Relaxed point defects in Hf2Ta2NbC5 (R3m)

Each is one defect in a periodic cell, named by the atoms that it adds and removes. Nearby atoms may have rearranged, and its site needn't be the most stable one. Unless it was free, the lattice is the bulk crystal's, which may come from another functional.

One C vacancy (C44Hf18Nb9Ta18), relaxed in r2SCAN:
89
Lattice="4.8102 8.3314 0 -9.6203 0 0 0 -1.8514 13.083" pbc="T T T"
Hf -6.412 -0.001 0.022
Hf -3.209 -0.001 0.022
Hf 0 0.003 0.028
Hf -4.81 2.777 0.024
Hf -1.596 2.777 0.029
Hf 1.596 2.777 0.029
Hf -3.207 5.555 0.034
Hf 0 5.553 0.036
Hf 3.207 5.555 0.034
C -8.015 0.923 1.363
C -4.81 0.925 1.366
C -1.605 0.923 1.363
C -6.413 3.704 1.367
C -3.207 3.704 1.367
C 0 3.706 1.363
C -4.81 6.48 1.355
C -1.605 6.48 1.365
C 1.605 6.48 1.365
Hf -6.416 1.858 2.7
Hf -3.205 1.858 2.7
Hf -1.607 4.622 2.703
Hf 1.607 4.622 2.703
Hf -3.212 7.404 2.704
Hf 0 7.406 2.744
Hf 3.212 7.404 2.704
Hf 0 1.851 2.758
Hf -4.81 4.626 2.751
C -6.426 0.009 4.084
C -3.194 0.009 4.084
C 0 0 4.08
C -4.81 2.775 4.082
C -1.605 2.776 4.082
C 1.605 2.776 4.082
C 0 5.541 4.085
C -3.207 5.555 4.083
C 3.207 5.555 4.083
Nb -7.925 0.874 5.315
Nb -1.696 0.874 5.315
Nb 0 3.811 5.319
Nb -4.81 0.982 5.367
Nb -6.472 3.677 5.375
Nb -3.148 3.677 5.375
Nb -4.81 6.547 5.371
Nb -1.647 6.453 5.373
Nb 1.647 6.453 5.373
C -8.023 -0.916 6.658
C -4.81 -0.925 6.688
C -1.598 -0.916 6.658
C -6.425 1.851 6.659
C -3.195 1.851 6.659
C -4.81 4.626 6.666
C -1.598 4.619 6.66
C 1.598 4.619 6.66
Ta -6.452 0.018 7.888
Ta -3.169 0.018 7.888
Ta -4.81 2.736 7.892
Ta 0 5.507 7.882
Ta -3.173 5.576 7.891
Ta 3.173 5.576 7.891
Ta 0 -0.084 7.982
Ta -1.675 2.819 7.984
Ta 1.675 2.819 7.984
C -8.015 0.927 9.185
C -4.81 0.922 9.19
C -1.606 0.927 9.185
C -6.416 3.701 9.179
C -3.204 3.701 9.179
C 0 3.704 9.186
C -4.81 6.482 9.178
C -1.599 6.481 9.19
C 1.599 6.481 9.19
Ta -4.81 -0.924 10.44
Ta 0 1.85 10.424
Ta -4.81 4.628 10.446
Ta -8.015 -0.897 10.481
Ta -1.606 -0.897 10.481
Ta -6.434 1.829 10.48
Ta -3.186 1.829 10.48
Ta -1.575 4.62 10.477
Ta 1.575 4.62 10.477
C -6.413 0 11.73
C -3.207 0 11.73
C 0 -0.004 11.734
C -4.81 2.782 11.716
C -1.608 2.78 11.727
C 1.608 2.78 11.727
C -3.212 5.55 11.715
C 0 5.553 11.735
C 3.212 5.55 11.715
